Relaxed structures from a DFT study of these cases:
- atomic C on the Rh(110) surface; 1.6 C atoms/nm²
- subsurface interstitial C under the Rh(110) surface; 1.6 C atoms/nm²
- inward diffusion of C at the Rh(110) surface; 1.6 C atoms/nm²
- outward diffusion of C at the Rh(110) surface; 1.6 C atoms/nm²
- the transition state for diffusion of C into the Rh(110) surface; 1.6 C atoms/nm²

They can include metastable forms, forms that only their symmetry keeps from distorting, and reference structures, such as a clean host or a free molecule. Many lattices were held, and may come from another functional. Learned potentials proposed many of the starting structures, and made any amorphous part.

A slab (1 C and 48 Rh atoms), relaxed in rev-vdW-DF2 with the first 12 atoms held:
49
Lattice="8.0755 0 0 -2.6918 7.6136 0 0 0 22.9" pbc="T T F"
Rh 5.832 0.634 5.5
Rh 1.346 1.903 5.5
Rh 4.935 3.172 5.5
Rh 0.449 4.441 5.5
Rh 4.038 5.71 5.5
Rh -0.449 6.979 5.5
Rh 0 0 6.846
Rh 3.589 1.269 6.846
Rh -0.897 2.538 6.846
Rh 2.692 3.807 6.846
Rh -1.794 5.076 6.846
Rh 1.794 6.345 6.846
Rh 5.832 0.635 8.138
Rh 1.346 1.902 8.137
Rh 4.937 3.173 8.131
Rh 0.449 4.441 8.138
Rh 4.035 5.71 8.131
Rh -0.449 6.981 8.137
Rh 8.074 0.003 9.532
Rh 3.591 1.266 9.532
Rh -0.897 2.537 9.539
Rh 2.692 3.811 9.532
Rh 6.28 5.072 9.532
Rh 1.794 6.345 9.539
Rh 5.832 0.634 10.817
Rh 1.346 1.899 10.81
Rh 4.928 3.176 10.809
Rh 0.449 4.441 10.815
Rh 4.044 5.706 10.809
Rh -0.449 6.983 10.81
Rh 3.591 1.274 12.176
Rh -0.896 2.541 12.184
Rh 2.679 3.801 12.172
Rh -1.781 5.082 12.172
Rh 1.794 6.341 12.184
Rh 5.382 7.609 12.176
Rh 1.363 1.913 13.546
Rh 4.957 3.111 13.519
Rh 0.449 4.441 13.545
Rh 4.016 5.771 13.519
Rh -0.465 6.97 13.546
Rh 5.832 0.634 13.628
Rh 0.033 0.05 14.779
Rh 3.556 1.218 14.779
Rh -0.835 2.524 14.781
Rh 1.732 6.359 14.781
Rh 2.668 3.801 14.877
C 4.487 4.441 14.938
Rh -1.77 5.082 14.877

A slab (1 C and 48 Rh atoms), relaxed in rev-vdW-DF2 with the first 12 atoms held:
49
Lattice="8.0755 0 0 -2.6918 7.6136 0 0 0 22.9" pbc="T T F"
Rh 5.832 0.634 5.5
Rh 1.346 1.903 5.5
Rh 4.935 3.172 5.5
Rh 0.449 4.441 5.5
Rh 4.038 5.71 5.5
Rh -0.449 6.979 5.5
Rh 0 0 6.846
Rh 3.589 1.269 6.846
Rh -0.897 2.538 6.846
Rh 2.692 3.807 6.846
Rh -1.794 5.076 6.846
Rh 1.794 6.345 6.846
Rh 5.831 0.636 8.133
Rh 1.346 1.905 8.134
Rh 4.935 3.171 8.134
Rh 0.45 4.44 8.133
Rh 4.036 5.709 8.127
Rh -0.447 6.98 8.127
Rh 3.59 1.273 9.531
Rh -0.897 2.538 9.532
Rh 2.691 3.803 9.531
Rh -1.795 5.079 9.527
Rh 1.794 6.345 9.531
Rh -2.691 7.61 9.526
Rh 5.834 0.633 10.817
Rh 1.35 1.902 10.821
Rh 4.931 3.173 10.821
Rh 0.447 4.443 10.817
Rh 4.02 5.705 10.792
Rh -0.431 6.985 10.792
Rh 8.058 0.045 12.157
Rh 3.593 1.276 12.179
Rh -0.897 2.538 12.176
Rh 2.688 3.8 12.179
Rh -1.777 5.031 12.157
Rh 1.795 6.345 12.173
Rh 5.802 0.641 13.581
Rh 1.355 1.923 13.581
Rh 4.925 3.153 13.581
Rh 0.479 4.435 13.581
Rh 3.956 5.68 13.58
Rh -0.367 7.009 13.58
C -2.243 6.345 13.699
Rh -0.897 2.538 14.749
Rh 3.584 1.291 14.801
Rh 2.697 3.785 14.801
Rh 1.795 6.345 14.807
Rh 8.031 0.113 14.975
Rh -1.751 4.962 14.974

A slab (1 C and 48 Rh atoms), relaxed in rev-vdW-DF2 with the first 12 atoms held:
49
Lattice="8.0755 0 0 -2.6918 7.6136 0 0 0 22.9" pbc="T T F"
Rh 5.832 0.634 5.5
Rh 1.346 1.903 5.5
Rh 4.935 3.172 5.5
Rh 0.449 4.441 5.5
Rh 4.038 5.71 5.5
Rh -0.449 6.979 5.5
Rh 0 0 6.846
Rh 3.589 1.269 6.846
Rh -0.897 2.538 6.846
Rh 2.692 3.807 6.846
Rh -1.794 5.076 6.846
Rh 1.794 6.345 6.846
Rh 5.835 0.633 8.139
Rh 1.341 1.905 8.134
Rh 4.935 3.173 8.139
Rh 0.448 4.44 8.136
Rh 4.037 5.711 8.142
Rh -0.451 6.976 8.132
Rh 0.002 0 9.535
Rh 3.587 1.268 9.508
Rh 7.174 2.536 9.542
Rh 2.691 3.803 9.541
Rh 6.28 5.076 9.537
Rh 1.793 6.346 9.541
Rh 5.832 0.636 10.816
Rh 1.357 1.9 10.819
Rh 4.938 3.174 10.819
Rh 0.445 4.44 10.812
Rh 4.037 5.707 10.827
Rh -0.429 6.993 10.808
Rh 3.583 1.267 12.222
Rh 7.177 2.533 12.184
Rh 2.683 3.816 12.19
Rh -1.794 5.092 12.175
Rh 1.797 6.332 12.19
Rh -2.688 7.604 12.161
Rh 1.32 1.9 13.524
Rh 0.413 4.436 13.534
Rh -0.464 6.96 13.531
Rh 5.831 0.601 13.62
Rh 4.91 3.198 13.622
Rh 4.026 5.706 13.607
C 4.19 1.481 14.185
Rh 0.013 0.005 14.771
Rh -0.858 2.558 14.8
Rh 2.597 3.803 14.803
Rh -1.791 5.072 14.788
Rh 1.726 6.289 14.805
Rh 2.903 1.027 15.4

A slab (1 C and 48 Rh atoms), relaxed in rev-vdW-DF2 with the first 12 atoms held:
49
Lattice="8.0755 0 0 -2.6918 7.6136 0 0 0 22.9" pbc="T T F"
Rh 5.832 0.634 5.5
Rh 1.346 1.903 5.5
Rh 4.935 3.172 5.5
Rh 0.449 4.441 5.5
Rh 4.038 5.71 5.5
Rh -0.449 6.979 5.5
Rh 0 0 6.846
Rh 3.589 1.269 6.846
Rh -0.897 2.538 6.846
Rh 2.692 3.807 6.846
Rh -1.794 5.076 6.846
Rh 1.794 6.345 6.846
Rh 5.835 0.636 8.134
Rh 1.343 1.906 8.141
Rh 4.935 3.177 8.133
Rh 0.447 4.441 8.14
Rh 4.038 5.71 8.135
Rh -0.451 6.981 8.136
Rh 0.001 0.004 9.54
Rh 3.594 1.276 9.517
Rh -0.898 2.539 9.535
Rh 2.691 3.807 9.534
Rh -1.796 5.078 9.533
Rh 1.791 6.352 9.535
Rh 5.834 0.631 10.808
Rh 1.357 1.901 10.822
Rh 4.936 3.16 10.818
Rh 0.447 4.446 10.822
Rh 4.033 5.711 10.814
Rh -0.454 6.982 10.808
Rh 0.012 0.003 12.18
Rh 3.576 1.28 12.225
Rh -0.899 2.542 12.179
Rh 2.678 3.805 12.18
Rh -1.792 5.083 12.168
Rh 1.792 6.323 12.169
Rh 5.826 0.643 13.548
Rh 4.945 3.243 13.498
Rh 4.058 5.73 13.547
Rh 1.307 1.927 13.584
Rh 0.438 4.422 13.593
Rh -0.463 7.022 13.609
C 3.813 0.485 14.16
Rh 8.043 0.022 14.781
Rh 7.117 2.559 14.8
Rh 2.728 3.804 14.764
Rh -1.794 5.112 14.779
Rh 1.834 6.305 14.822
Rh 4.173 1.795 15.439

A slab (1 C and 48 Rh atoms), relaxed in rev-vdW-DF2 with the first 12 atoms held:
49
Lattice="8.0755 0 0 -2.6918 7.6136 0 0 0 22.9" pbc="T T F"
Rh 5.832 0.634 5.5
Rh 1.346 1.903 5.5
Rh 4.935 3.172 5.5
Rh 0.449 4.441 5.5
Rh 4.038 5.71 5.5
Rh -0.449 6.979 5.5
Rh 0 0 6.846
Rh 3.589 1.269 6.846
Rh -0.897 2.538 6.846
Rh 2.692 3.807 6.846
Rh -1.794 5.076 6.846
Rh 1.794 6.345 6.846
Rh 5.851 0.641 8.114
Rh 1.335 1.904 8.143
Rh 4.943 3.18 8.143
Rh 0.44 4.434 8.143
Rh 4.049 5.71 8.143
Rh -0.468 6.973 8.114
Rh 0 0 9.542
Rh 3.568 1.329 9.48
Rh 7.172 2.545 9.545
Rh -1.788 5.069 9.544
Rh 1.816 6.285 9.48
Rh 2.692 3.807 9.568
Rh 1.313 1.918 10.844
Rh 4.946 3.203 10.848
Rh 0.437 4.411 10.848
Rh 4.071 5.696 10.844
C 4.038 0 10.894
Rh 5.917 0.665 10.869
Rh -0.534 6.949 10.869
Rh 0 0 12.245
Rh -0.898 2.545 12.241
Rh 2.692 3.807 12.216
Rh 6.282 5.069 12.241
Rh 3.564 1.331 12.309
Rh 1.82 6.282 12.309
Rh 1.334 1.904 13.625
Rh 4.945 3.179 13.618
Rh 0.439 4.435 13.618
Rh 4.05 5.71 13.625
Rh 5.844 0.64 13.682
Rh -0.461 6.974 13.682
Rh 0 0 14.834
Rh -0.897 2.545 14.838
Rh 2.692 3.807 14.818
Rh 6.28 5.069 14.838
Rh 3.586 1.276 14.858
Rh 1.798 6.338 14.858

A slab (1 C and 48 Rh atoms), relaxed in rev-vdW-DF2 with the first 12 atoms held:
49
Lattice="8.0755 0 0 -2.6918 7.6136 0 0 0 22.9" pbc="T T F"
Rh 5.832 0.634 5.5
Rh 1.346 1.903 5.5
Rh 4.935 3.172 5.5
Rh 0.449 4.441 5.5
Rh 4.038 5.71 5.5
Rh -0.449 6.979 5.5
Rh 0 0 6.846
Rh 3.589 1.269 6.846
Rh -0.897 2.538 6.846
Rh 2.692 3.807 6.846
Rh -1.794 5.076 6.846
Rh 1.794 6.345 6.846
Rh 5.833 0.632 8.139
Rh 1.347 1.905 8.135
Rh 4.933 3.167 8.137
Rh 0.453 4.441 8.128
Rh 4.036 5.709 8.137
Rh -0.448 6.981 8.132
Rh 3.587 1.267 9.531
Rh -0.897 2.536 9.526
Rh 2.695 3.807 9.536
Rh 6.279 5.074 9.526
Rh 1.796 6.344 9.53
Rh -2.687 7.609 9.541
Rh 5.836 0.632 10.816
Rh 1.345 1.904 10.813
Rh 4.931 3.169 10.816
Rh 0.443 4.446 10.793
Rh 4.037 5.709 10.832
Rh -0.452 6.984 10.813
Rh 3.595 1.262 12.18
Rh 7.168 2.54 12.17
Rh 2.709 3.821 12.179
Rh 6.276 5.065 12.176
Rh 1.796 6.345 12.162
Rh 5.379 7.609 12.193
Rh 1.366 1.901 13.54
Rh 0.483 4.423 13.452
Rh -0.448 6.98 13.511
Rh 5.814 0.651 13.567
Rh 4.93 3.146 13.551
Rh 4.077 5.658 13.673
Rh 0.024 0.096 14.833
Rh 3.583 1.246 14.785
Rh -0.884 2.629 14.761
Rh 2.665 3.763 14.782
Rh 1.75 6.313 14.771
C 5.541 5.798 14.894
Rh -0.934 5.137 15.434

A slab (1 C and 48 Rh atoms), relaxed in rev-vdW-DF2 with the first 12 atoms held:
49
Lattice="8.0755 0 0 -2.6918 7.6136 0 0 0 22.9" pbc="T T F"
Rh 5.832 0.634 5.5
Rh 1.346 1.903 5.5
Rh 4.935 3.172 5.5
Rh 0.449 4.441 5.5
Rh 4.038 5.71 5.5
Rh -0.449 6.979 5.5
Rh 0 0 6.846
Rh 3.589 1.269 6.846
Rh -0.897 2.538 6.846
Rh 2.692 3.807 6.846
Rh -1.794 5.076 6.846
Rh 1.794 6.345 6.846
Rh 5.83 0.634 8.138
Rh 1.346 1.905 8.137
Rh 4.936 3.171 8.137
Rh 0.449 4.441 8.139
Rh 4.039 5.712 8.127
Rh -0.449 6.981 8.138
Rh 3.585 1.266 9.534
Rh 7.176 2.539 9.536
Rh 2.691 3.807 9.531
Rh 6.278 5.075 9.532
Rh 1.792 6.345 9.536
Rh 5.379 7.611 9.534
Rh 5.834 0.635 10.814
Rh 1.344 1.904 10.817
Rh 4.933 3.172 10.813
Rh 0.448 4.441 10.818
Rh 4.037 5.712 10.809
Rh -0.454 6.977 10.817
Rh 0.009 0.01 12.185
Rh 3.577 1.264 12.172
Rh -0.889 2.541 12.181
Rh 2.717 3.821 12.164
Rh -1.785 5.074 12.182
Rh 1.798 6.342 12.185
Rh 5.8 0.655 13.544
Rh 4.922 3.134 13.545
Rh -0.439 6.975 13.54
Rh 1.352 1.921 13.555
Rh 0.463 4.442 13.557
Rh 4.005 5.7 13.58
Rh 3.567 1.263 14.767
Rh 7.172 2.537 14.766
Rh 2.679 3.782 14.79
Rh 1.763 6.355 14.794
Rh 8.031 0.037 14.856
Rh 6.264 5.015 14.854
C 4.703 5.951 15.418

A slab (1 C and 48 Rh atoms), relaxed in rev-vdW-DF2 with the first 12 atoms held:
49
Lattice="8.0755 0 0 -2.6918 7.6136 0 0 0 22.9" pbc="T T F"
Rh 5.832 0.634 5.5
Rh 1.346 1.903 5.5
Rh 4.935 3.172 5.5
Rh 0.449 4.441 5.5
Rh 4.038 5.71 5.5
Rh -0.449 6.979 5.5
Rh 0 0 6.846
Rh 3.589 1.269 6.846
Rh -0.897 2.538 6.846
Rh 2.692 3.807 6.846
Rh -1.794 5.076 6.846
Rh 1.794 6.345 6.846
Rh 5.857 0.626 8.137
Rh 1.325 1.907 8.132
Rh 4.928 3.186 8.126
Rh -0.466 6.964 8.132
Rh 0.447 4.44 8.154
Rh 4.04 5.71 8.15
Rh 3.672 1.293 9.398
Rh 7.134 2.543 9.548
Rh 6.256 5.043 9.542
Rh 2.696 3.826 9.567
Rh 1.811 6.333 9.567
Rh 5.367 7.61 9.554
Rh 5.841 0.632 10.872
Rh 1.225 1.982 10.873
Rh 4.93 3.177 10.878
Rh 0.451 4.443 10.85
Rh 4.047 5.713 10.86
Rh -0.495 6.846 10.868
C 2.834 1.004 11.047
Rh 1.838 6.351 12.248
Rh 7.152 2.541 12.26
Rh 2.723 3.832 12.252
Rh 6.272 5.063 12.261
Rh 5.374 7.61 12.268
Rh 3.813 1.351 12.576
Rh 0.477 4.452 13.588
Rh -0.411 7.003 13.636
Rh 1.381 1.911 13.651
Rh 4.075 5.722 13.662
Rh 5.935 0.625 13.763
Rh 4.998 3.248 13.787
Rh 1.809 6.341 14.846
Rh 0.097 0.014 14.879
Rh -0.817 2.578 14.86
Rh 2.691 3.823 14.853
Rh -1.697 5.125 14.873
Rh 3.592 1.267 15.043

A slab (1 C and 48 Rh atoms), relaxed in rev-vdW-DF2 with the first 12 atoms held:
49
Lattice="8.0755 0 0 -2.6918 7.6136 0 0 0 22.9" pbc="T T F"
Rh 5.832 0.634 5.5
Rh 1.346 1.903 5.5
Rh 4.935 3.172 5.5
Rh 0.449 4.441 5.5
Rh 4.038 5.71 5.5
Rh -0.449 6.979 5.5
Rh 0 0 6.846
Rh 3.589 1.269 6.846
Rh -0.897 2.538 6.846
Rh 2.692 3.807 6.846
Rh -1.794 5.076 6.846
Rh 1.794 6.345 6.846
Rh 5.832 0.635 8.131
Rh 1.347 1.899 8.128
Rh 4.938 3.177 8.133
Rh 0.449 4.441 8.138
Rh 4.036 5.706 8.133
Rh -0.45 6.983 8.129
Rh 3.606 1.276 9.51
Rh 7.176 2.537 9.541
Rh 2.695 3.806 9.541
Rh 6.278 5.076 9.541
Rh 1.797 6.346 9.541
Rh 5.367 7.606 9.51
Rh 5.833 0.635 10.806
Rh 1.329 1.951 10.803
Rh 4.936 3.18 10.814
Rh 0.448 4.441 10.84
Rh 4.037 5.702 10.814
Rh -0.431 6.931 10.803
Rh 3.676 1.3 12.205
Rh 7.157 2.555 12.207
Rh 2.692 3.832 12.21
Rh 6.281 5.05 12.21
Rh 1.815 6.327 12.207
Rh 5.299 7.582 12.205
C 1.795 0.634 12.302
Rh 5.833 0.635 13.581
Rh 4.925 3.179 13.572
Rh 0.448 4.441 13.615
Rh 4.049 5.703 13.573
Rh 1.33 1.95 13.758
Rh -0.432 6.932 13.759
Rh 7.128 2.526 14.819
Rh 2.733 3.829 14.824
Rh 6.239 5.053 14.824
Rh 1.846 6.356 14.818
Rh 3.657 1.292 14.862
Rh 5.316 7.591 14.862
